Relaxed point defects in SrThO3 (R3c)

Each is one defect in a periodic cell, named by the atoms that it adds and removes. Nearby atoms may have rearranged, and its site needn't be the most stable one. Unless it was free, the lattice is the bulk crystal's, which may come from another functional.

One O vacancy (O35Sr12Th12), relaxed in r2SCAN:
59
Lattice="6.2107 -7.1715 -5.194 -9.316 16.1358 0 6.2107 7.1715 5.194" pbc="T T T"
Th 3.101 -1.793 -4.959
Th 0.013 3.576 -4.971
Th -3.099 8.951 -4.944
O 5.55 -5.244 -3.87
O 5.11 -2.166 -3.875
O 2.426 0.145 -3.892
O 2.022 3.217 -3.89
O -0.74 5.506 -3.941
O -1.074 8.571 -3.886
Th 3.103 1.796 -2.36
Th -0.023 7.088 -2.416
Th -3.108 12.56 -2.346
O 6.886 -1.65 -1.273
O 4.437 0.238 -1.292
O 1.099 1.407 -1.274
O 7.302 1.406 -1.27
O 3.783 3.726 -1.287
O 1.317 5.589 -1.322
O -2.018 6.762 -1.336
O 4.203 6.79 -1.28
O -1.749 10.998 -1.276
O -5.129 12.175 -1.302
O 1.08 12.155 -1.271
Sr -0.006 3.566 -0.656
Sr 6.204 3.579 -0.673
Sr -3.063 8.961 -0.682
Sr -6.221 14.341 -0.723
Sr -0.005 14.362 -0.686
Sr 3.159 8.948 -0.624
Th 3.103 5.373 0.237
Th -0.024 10.806 0.284
Th -3.125 16.131 0.251
O 5.508 1.964 1.262
O 1.755 3.836 1.311
O 7.979 3.829 1.318
O 5.106 4.995 1.323
O -1.33 9.234 1.318
O 4.887 9.206 1.326
O 1.992 10.353 1.311
O -0.694 12.731 1.298
O -4.479 14.528 1.283
O 1.766 14.567 1.303
O -1.095 15.769 1.309
O 2.474 7.274 1.368
Sr 0.015 7.192 1.906
Sr 6.205 7.159 1.936
Sr -3.101 12.548 1.929
Sr 3.074 12.529 1.915
Sr 0.006 17.935 1.908
Sr -6.227 17.951 1.877
Th 0.005 14.36 2.838
Th -3.116 19.698 2.836
Th 3.105 8.959 2.861
O 6.874 5.512 3.896
O 4.447 7.424 3.937
O 3.783 10.889 3.924
O 1.326 12.78 3.898
O 0.712 16.283 3.894
O -1.762 18.136 3.883
